Computed properties of PbAl2SnO6 (Amm2)

This crystal was derived from PbTi2SnO6 (Amm2; itself a constructed crystal) by replacing Ti by Al.

Method
Our DFT code relaxed the cell in r2SCAN, with our DFT code's soft PAW datasets, plane waves to 500 eV, Gaussian smearing of 0.1 eV. That geometry also served for the hybrid HSE06 (VASP). A copy was also relaxed with PBEsol (ABINIT).

Computing times, on virtual CPUs of a shared AMD EPYC server
Method | k-points | One run
r2SCAN (our DFT code) | 9×6×6 | 85 s on 1 CPU
r2SCAN (VASP) | 9×6×6 | not given
PBEsol (ABINIT) | 9×6×6 | not given
LAK (VASP) | 9×6×6 | not given
OFR2 (VASP) | 9×6×6 | not given
HSEsol+SOC (our DFT code) | 5×3×3 | 2.5 min on 2 CPUs
HSE06 (VASP) | 10×6×6 | not given
One run is the wall time to compute the 10-atom cell from scratch, at fixed geometry with those k-points, plus any analysis of its bands, orbitals and charges, which differs between methods. HSE06 (VASP) takes its exact exchange from every second k-point along each axis.

A machine-learned potential finds that this structure, once disturbed, distorts and gains at least 19 meV per atom. Spin-orbit coupling is left out of the properties listed below, though the crystal holds Pb.

Structure
The crystal is orthorhombic (Amm2). Its primitive cell in fractional coordinates:
a, b, c = 3.41, 5.805, 5.805 Å; α, β, γ = 79.39°, 90°, 90°
O 0.5 0.6875 0.6875
O 0.5 0.15 0.15
O 0 0.4141 0.9006
O 0 0.9006 0.4141
O 0.5 0.6 0.2423
O 0.5 0.2423 0.6
Al 0.5 0.4553 0.9929
Al 0.5 0.9929 0.4553
Sn 0 0.5306 0.5306
Pb 0 0.9801 0.9801

Al has 5 O at 1.80 to 2.02 Å; Sn has 8 O at 2.13 to 2.37 Å; Pb has 4 O at 2.28 to 2.48 Å.

Properties
Method | Band gap (eV) | Formation energy (eV/atom) | Volume per atom (Å³) | Harmonic-mean electron mass (m_e)
r2SCAN | 1.85 | −2.248 | 11.30 | 0.603
HSE06 | 2.70 | n/a | n/a | n/a
PBEsol | 1.23 | −2.100 | 11.26 | n/a

In r2SCAN the gap is indirect; the valence edge is mainly O p. Local-orbital BLYP in the program SIESTA disagrees on the volume per atom, giving 12.36 Å³.

Stability
At 0 K, the machine-learned potential SevenNet-l3i5 finds it unstable against strain.